Relaxed structures from a DFT study of Al(acac)(CH3)2 adsorbed on Al/Rh-terminated RhAl(110)

They can include metastable forms and reference structures, such as a clean host or a free molecule. Learned potentials proposed many of the starting structures, and made any amorphous part.

A slab (Al57C7H13O2Rh56), relaxed in rev-vdW-DF2 with the first 56 atoms held:
135
Lattice="14.6469 0 0 -4.8823 12.0831 0 0 0 25" pbc="T T F"
Al 3.662 0 6
Al 10.985 0 6
Rh 1.221 0.863 6
Rh 8.544 0.863 6
Al 6.103 1.726 6
Al 13.426 1.726 6
Rh 3.662 2.589 6
Rh 10.985 2.589 6
Al 1.221 3.452 6
Al 8.544 3.452 6
Rh -1.221 4.315 6
Rh 6.103 4.315 6
Al 3.662 5.178 6
Al 10.985 5.178 6
Rh 1.221 6.042 6
Rh 8.544 6.042 6
Al -1.221 6.905 6
Al 6.103 6.905 6
Rh 3.662 7.768 6
Rh 10.985 7.768 6
Al 1.221 8.631 6
Al 8.544 8.631 6
Rh -1.221 9.494 6
Rh 6.103 9.494 6
Al -3.662 10.357 6
Al 3.662 10.357 6
Rh 1.221 11.22 6
Rh 8.544 11.22 6
Al 0 0 8.114
Al 7.323 0 8.114
Rh 4.882 0.863 8.114
Rh 12.206 0.863 8.114
Al 2.441 1.726 8.114
Al 9.765 1.726 8.114
Rh 0 2.589 8.114
Rh 7.323 2.589 8.114
Al 4.882 3.452 8.114
Al 12.206 3.452 8.114
Rh 2.441 4.315 8.114
Rh 9.765 4.315 8.114
Al 0 5.178 8.114
Al 7.323 5.178 8.114
Rh -2.441 6.042 8.114
Rh 4.882 6.042 8.114
Al 2.441 6.905 8.114
Al 9.765 6.905 8.114
Rh 0 7.768 8.114
Rh 7.323 7.768 8.114
Al -2.441 8.631 8.114
Al 4.882 8.631 8.114
Rh 2.441 9.494 8.114
Rh 9.765 9.494 8.114
Al 0 10.357 8.114
Al 7.323 10.357 8.114
Rh -2.441 11.22 8.114
Rh 4.882 11.22 8.114
Al 10.977 0.004 10.237
Rh 1.219 0.862 10.171
Rh 8.542 0.865 10.183
Al 6.109 1.722 10.237
Al 13.415 1.735 10.228
Rh 3.675 2.58 10.167
Rh 10.983 2.596 10.183
Al 1.224 3.448 10.224
Al 8.552 3.455 10.239
Rh -1.241 4.334 10.184
Rh 6.113 4.313 10.178
Al 3.675 5.168 10.227
Rh 1.215 6.049 10.165
Rh 8.552 6.037 10.18
Al 6.11 6.902 10.233
Rh 3.67 7.764 10.176
Rh 10.998 7.762 10.208
Al 1.228 8.636 10.242
Al 8.529 8.626 10.213
Rh 6.098 9.495 10.176
Al -3.667 10.362 10.235
Al 3.661 10.362 10.233
Rh 1.212 11.209 10.202
Rh 8.524 11.233 10.16
Al -1.218 12.071 10.249
Al 10.996 5.187 10.267
Al -1.212 6.912 10.272
Rh -1.212 9.475 10.291
Rh 4.9 0.858 12.243
Rh 12.189 0.875 12.243
Rh -0.002 2.572 12.228
Rh 7.336 2.595 12.244
Rh 2.474 4.293 12.228
Rh 4.908 6.03 12.238
Rh 7.322 7.763 12.239
Rh 2.464 9.493 12.228
Rh 9.668 9.514 12.194
Rh 4.875 11.223 12.242
Al 14.586 0.01 12.348
Rh 9.783 4.321 12.257
Rh -2.483 11.273 12.268
Al 7.323 0.005 12.417
Al 9.762 1.723 12.425
Al 2.449 1.765 12.356
Al 4.907 3.446 12.422
Al 12.218 3.466 12.427
Al 0.068 5.087 12.35
Al 7.338 5.181 12.427
Rh -2.312 6.097 12.379
Al 2.522 6.845 12.356
Al 9.752 6.889 12.379
Rh 0.167 7.643 12.377
Al 4.904 8.625 12.407
Al -2.593 8.686 12.441
Al 7.278 10.368 12.428
Al -0.029 10.344 12.614
H -2.868 11.906 14.16
C -2.035 7.092 14.337
O -2.633 8.424 14.305
C -0.562 7.218 14.444
C 0.265 8.393 14.421
O -0.301 9.717 14.426
H 2.283 9.111 14.768
H -0.075 6.339 14.88
H 10.88 6.134 15.222
H 2.028 7.396 15.21
C 1.561 8.392 15.195
C -2.814 11.438 15.188
H 12.399 5.236 15.434
C 11.956 6.241 15.412
Al -1.885 9.73 15.408
H -3.867 11.382 15.511
H 2.568 0.142 15.78
H 1.356 8.706 16.234
H -2.552 6.709 16.403
C -1.53 9.095 17.232
H -0.921 8.179 17.299
H -2.466 8.9 17.78
H -0.995 9.876 17.797

A slab (Al57C7H13O2Rh56), relaxed in rev-vdW-DF2 with the first 56 atoms held:
135
Lattice="14.6469 0 0 -4.8823 12.0831 0 0 0 25" pbc="T T F"
Al 3.662 0 6
Al 10.985 0 6
Rh 1.221 0.863 6
Rh 8.544 0.863 6
Al 6.103 1.726 6
Al 13.426 1.726 6
Rh 3.662 2.589 6
Rh 10.985 2.589 6
Al 1.221 3.452 6
Al 8.544 3.452 6
Rh -1.221 4.315 6
Rh 6.103 4.315 6
Al 3.662 5.178 6
Al 10.985 5.178 6
Rh 1.221 6.042 6
Rh 8.544 6.042 6
Al -1.221 6.905 6
Al 6.103 6.905 6
Rh 3.662 7.768 6
Rh 10.985 7.768 6
Al 1.221 8.631 6
Al 8.544 8.631 6
Rh -1.221 9.494 6
Rh 6.103 9.494 6
Al -3.662 10.357 6
Al 3.662 10.357 6
Rh 1.221 11.22 6
Rh 8.544 11.22 6
Al 0 0 8.114
Al 7.323 0 8.114
Rh 4.882 0.863 8.114
Rh 12.206 0.863 8.114
Al 2.441 1.726 8.114
Al 9.765 1.726 8.114
Rh 0 2.589 8.114
Rh 7.323 2.589 8.114
Al 4.882 3.452 8.114
Al 12.206 3.452 8.114
Rh 2.441 4.315 8.114
Rh 9.765 4.315 8.114
Al 0 5.178 8.114
Al 7.323 5.178 8.114
Rh -2.441 6.042 8.114
Rh 4.882 6.042 8.114
Al 2.441 6.905 8.114
Al 9.765 6.905 8.114
Rh 0 7.768 8.114
Rh 7.323 7.768 8.114
Al -2.441 8.631 8.114
Al 4.882 8.631 8.114
Rh 2.441 9.494 8.114
Rh 9.765 9.494 8.114
Al 0 10.357 8.114
Al 7.323 10.357 8.114
Rh -2.441 11.22 8.114
Rh 4.882 11.22 8.114
Rh 8.546 0.847 10.211
Rh 1.218 0.859 10.18
Al 6.107 1.727 10.242
Al 13.422 1.721 10.238
Rh 3.662 2.58 10.184
Rh 10.989 2.585 10.179
Al 1.216 3.452 10.236
Al 8.552 3.458 10.222
Rh -1.221 4.311 10.181
Rh 6.099 4.323 10.161
Al 3.659 5.179 10.229
Al 10.987 5.179 10.239
Rh 1.216 6.044 10.18
Rh 8.549 6.043 10.177
Al -1.224 6.902 10.237
Al 6.111 6.903 10.229
Rh 3.652 7.78 10.176
Rh 10.987 7.769 10.182
Al 8.543 8.632 10.235
Rh -1.219 9.491 10.183
Rh 6.095 9.519 10.173
Al -3.666 10.353 10.239
Rh 1.239 11.212 10.227
Rh 8.542 11.221 10.182
Al -1.218 12.077 10.241
Al 10.985 0.004 10.254
Al 1.22 8.629 10.26
Al 3.655 10.357 10.276
Rh -0.01 2.582 12.242
Rh 7.331 2.651 12.207
Rh 2.438 4.315 12.238
Rh 9.768 4.319 12.241
Rh 4.882 6.038 12.231
Rh 12.206 6.038 12.244
Rh -0.012 7.752 12.249
Rh 7.335 7.768 12.237
Rh 9.757 9.488 12.245
Rh -2.45 11.208 12.24
Rh 4.867 0.865 12.271
Rh 12.202 0.858 12.254
Al 4.925 8.571 12.328
Al 2.41 1.736 12.383
Al 9.778 1.731 12.381
Al 4.88 3.48 12.363
Al 12.195 3.455 12.422
Al -0.005 5.163 12.415
Al 7.33 5.205 12.424
Al 2.45 6.897 12.377
Al 9.771 6.901 12.433
Al -2.456 8.622 12.426
Rh 2.478 9.484 12.368
Al 0.007 10.33 12.374
Al 7.316 10.353 12.42
Rh 4.84 11.147 12.356
Al 9.759 12.07 12.415
Al 7.326 0.096 12.549
H 4.602 0.742 14.232
O 7.764 0.076 14.386
C 3.953 11.161 14.355
C 3.356 9.793 14.478
H 4.109 9.012 14.657
H 5.212 2.215 15.114
H 10.322 0.402 15.233
C 4.994 1.142 15.222
H 2.54 7.355 15.184
C 2.13 9.495 15.161
H 0.806 7.804 15.304
H 5.836 10.755 15.342
C 5.017 11.485 15.395
C 1.829 8.087 15.592
O 1.299 10.382 15.615
Al 6.55 0.087 15.801
H 4.11 1.05 15.877
H 4.583 11.443 16.41
H 1.878 8.06 16.694
H 8.031 1.309 17.531
C 7.326 0.463 17.564
H 2.98 11.691 18.005
H 6.532 0.74 18.277

A slab (Al57C7H13O2Rh56), relaxed in rev-vdW-DF2 with the first 56 atoms held:
135
Lattice="14.6469 0 0 -4.8823 12.0831 0 0 0 25" pbc="T T F"
Al 3.662 0 6
Al 10.985 0 6
Rh 1.221 0.863 6
Rh 8.544 0.863 6
Al 6.103 1.726 6
Al 13.426 1.726 6
Rh 3.662 2.589 6
Rh 10.985 2.589 6
Al 1.221 3.452 6
Al 8.544 3.452 6
Rh -1.221 4.315 6
Rh 6.103 4.315 6
Al 3.662 5.178 6
Al 10.985 5.178 6
Rh 1.221 6.042 6
Rh 8.544 6.042 6
Al -1.221 6.905 6
Al 6.103 6.905 6
Rh 3.662 7.768 6
Rh 10.985 7.768 6
Al 1.221 8.631 6
Al 8.544 8.631 6
Rh -1.221 9.494 6
Rh 6.103 9.494 6
Al -3.662 10.357 6
Al 3.662 10.357 6
Rh 1.221 11.22 6
Rh 8.544 11.22 6
Al 0 0 8.114
Al 7.323 0 8.114
Rh 4.882 0.863 8.114
Rh 12.206 0.863 8.114
Al 2.441 1.726 8.114
Al 9.765 1.726 8.114
Rh 0 2.589 8.114
Rh 7.323 2.589 8.114
Al 4.882 3.452 8.114
Al 12.206 3.452 8.114
Rh 2.441 4.315 8.114
Rh 9.765 4.315 8.114
Al 0 5.178 8.114
Al 7.323 5.178 8.114
Rh -2.441 6.042 8.114
Rh 4.882 6.042 8.114
Al 2.441 6.905 8.114
Al 9.765 6.905 8.114
Rh 0 7.768 8.114
Rh 7.323 7.768 8.114
Al -2.441 8.631 8.114
Al 4.882 8.631 8.114
Rh 2.441 9.494 8.114
Rh 9.765 9.494 8.114
Al 0 10.357 8.114
Al 7.323 10.357 8.114
Rh -2.441 11.22 8.114
Rh 4.882 11.22 8.114
Al 3.653 0.004 10.227
Rh 8.56 0.845 10.177
Rh 1.217 0.865 10.183
Al 6.096 1.731 10.219
Al 13.433 1.725 10.24
Rh 3.636 2.606 10.175
Rh 10.996 2.585 10.178
Al 8.555 3.447 10.226
Rh -1.215 4.311 10.175
Rh 6.095 4.331 10.171
Al 10.994 5.179 10.234
Rh 1.223 6.034 10.195
Rh 8.557 6.034 10.177
Al -1.227 6.914 10.222
Rh 10.982 7.769 10.179
Al 8.545 8.633 10.231
Rh -1.23 9.51 10.17
Rh 6.087 9.491 10.207
Al 3.661 10.344 10.24
Al -3.664 10.36 10.24
Rh 1.229 11.206 10.176
Rh 8.542 11.222 10.186
Al 6.107 12.075 10.248
Al 1.228 3.451 10.264
Al 3.669 5.175 10.275
Al 6.109 6.903 10.251
Rh 3.662 7.766 10.273
Al 1.218 8.657 10.258
Rh 4.856 0.847 12.223
Rh 12.21 0.863 12.246
Rh 7.356 2.576 12.222
Rh 9.796 4.307 12.243
Rh -2.425 6.048 12.236
Rh -0.067 7.824 12.219
Rh 7.356 7.759 12.228
Rh 9.758 9.493 12.245
Rh -2.442 11.229 12.247
Al 7.247 0.081 12.316
Rh 0.008 2.587 12.259
Al 2.32 6.937 12.28
Rh 4.874 11.158 12.285
Al 2.442 1.733 12.447
Al 9.773 1.722 12.38
Al 4.943 3.35 12.357
Al 12.222 3.462 12.411
Rh 2.55 4.32 12.376
Al 7.401 5.13 12.376
Al -0.008 5.152 12.361
Rh 5.024 5.899 12.394
Al 9.793 6.897 12.417
Al -2.475 8.655 12.423
Rh 2.489 9.612 12.444
Al 7.324 10.346 12.407
Al -0.001 10.373 12.439
Al -4.87 12.073 12.419
Al 4.901 8.536 12.572
O 2.144 6.669 14.117
H 4.377 11.344 14.109
C 3.385 10.745 14.213
C 2.74 5.363 14.306
O 4.466 8 14.42
C 4.203 5.503 14.453
C 5.007 6.682 14.475
Al 2.631 8.38 14.626
H 2.696 11.498 14.639
H 4.686 4.629 14.903
H 7.014 7.406 14.868
H 3.706 10.155 15.093
H 0.982 4.535 15.267
H 6.752 5.692 15.303
C 6.285 6.686 15.278
C 2.058 4.643 15.455
H 2.482 3.638 15.59
H 6.051 6.997 16.313
H 2.197 5.216 16.392
C 1.946 8.694 16.432
H 0.96 8.213 16.529
H 1.823 9.755 16.695
H 2.605 8.241 17.192

A slab (Al57C7H13O2Rh56), relaxed in rev-vdW-DF2 with the first 56 atoms held:
135
Lattice="14.6469 0 0 -4.8823 12.0831 0 0 0 25" pbc="T T F"
Al 3.662 0 6
Al 10.985 0 6
Rh 1.221 0.863 6
Rh 8.544 0.863 6
Al 6.103 1.726 6
Al 13.426 1.726 6
Rh 3.662 2.589 6
Rh 10.985 2.589 6
Al 1.221 3.452 6
Al 8.544 3.452 6
Rh -1.221 4.315 6
Rh 6.103 4.315 6
Al 3.662 5.178 6
Al 10.985 5.178 6
Rh 1.221 6.042 6
Rh 8.544 6.042 6
Al -1.221 6.905 6
Al 6.103 6.905 6
Rh 3.662 7.768 6
Rh 10.985 7.768 6
Al 1.221 8.631 6
Al 8.544 8.631 6
Rh -1.221 9.494 6
Rh 6.103 9.494 6
Al -3.662 10.357 6
Al 3.662 10.357 6
Rh 1.221 11.22 6
Rh 8.544 11.22 6
Al 0 0 8.114
Al 7.323 0 8.114
Rh 4.882 0.863 8.114
Rh 12.206 0.863 8.114
Al 2.441 1.726 8.114
Al 9.765 1.726 8.114
Rh 0 2.589 8.114
Rh 7.323 2.589 8.114
Al 4.882 3.452 8.114
Al 12.206 3.452 8.114
Rh 2.441 4.315 8.114
Rh 9.765 4.315 8.114
Al 0 5.178 8.114
Al 7.323 5.178 8.114
Rh -2.441 6.042 8.114
Rh 4.882 6.042 8.114
Al 2.441 6.905 8.114
Al 9.765 6.905 8.114
Rh 0 7.768 8.114
Rh 7.323 7.768 8.114
Al -2.441 8.631 8.114
Al 4.882 8.631 8.114
Rh 2.441 9.494 8.114
Rh 9.765 9.494 8.114
Al 0 10.357 8.114
Al 7.323 10.357 8.114
Rh -2.441 11.22 8.114
Rh 4.882 11.22 8.114
Al 10.972 0.011 10.226
Rh 1.244 0.842 10.17
Rh 8.533 0.867 10.178
Al 6.092 1.725 10.238
Al 13.428 1.727 10.219
Rh 3.663 2.587 10.182
Rh 10.974 2.605 10.176
Al 1.23 3.445 10.221
Al 8.532 3.457 10.235
Rh -1.233 4.327 10.182
Rh 6.104 4.315 10.184
Al 3.666 5.176 10.237
Rh 1.234 6.028 10.165
Rh 8.553 6.063 10.197
Al 6.101 6.902 10.232
Rh 3.665 7.769 10.178
Al 1.23 8.627 10.219
Al 8.54 8.632 10.249
Rh -1.225 9.501 10.198
Rh 6.092 9.5 10.176
Al 3.654 10.36 10.233
Rh 1.213 11.224 10.176
Rh 8.549 11.207 10.167
Al 10.982 5.185 10.257
Al -1.214 6.879 10.267
Rh 10.997 7.755 10.296
Al -3.672 10.353 10.277
Al -1.232 12.082 10.264
Rh 12.171 0.893 12.221
Rh 0.02 2.609 12.208
Rh 7.302 2.581 12.245
Rh 2.451 4.304 12.242
Rh 9.715 4.337 12.229
Rh 4.885 6.042 12.242
Rh 0.09 7.73 12.22
Rh 7.29 7.777 12.229
Rh 2.434 9.498 12.236
Rh 4.852 11.232 12.239
Al 14.578 0.103 12.349
Rh 4.865 0.863 12.257
Al -2.299 8.602 12.302
Al 2.433 1.719 12.44
Al 9.741 1.737 12.404
Al 12.234 3.42 12.357
Al 4.874 3.459 12.428
Al 0.037 5.173 12.377
Al 7.308 5.179 12.412
Al 2.485 6.887 12.427
Al 4.855 8.641 12.412
Rh 9.599 9.636 12.388
Al 0.01 10.388 12.371
Al 7.239 10.421 12.368
Rh -2.57 11.212 12.378
Al 2.424 12.081 12.421
Rh 12.186 5.942 12.454
Al 9.754 6.939 12.573
O -2.191 8.883 14.142
H 12.164 3.504 14.332
C 12.099 4.627 14.329
C -2.806 10.184 14.312
O 10.105 7.526 14.41
C 9.569 8.85 14.46
C 10.377 10.028 14.453
Al -2.727 7.198 14.648
H 7.553 8.13 14.812
H 11.163 4.779 14.894
H 9.885 10.901 14.897
H -1.687 4.873 14.966
C 8.279 8.842 15.242
H 7.815 9.838 15.274
H -1.065 11.048 15.273
C -2.142 10.932 15.454
H -2.579 11.934 15.566
H 8.493 8.513 16.276
H -2.283 10.377 16.402
C -2.214 6.926 16.516
H -1.128 6.763 16.617
H 11.921 6.089 17.012
H -2.451 7.844 17.08
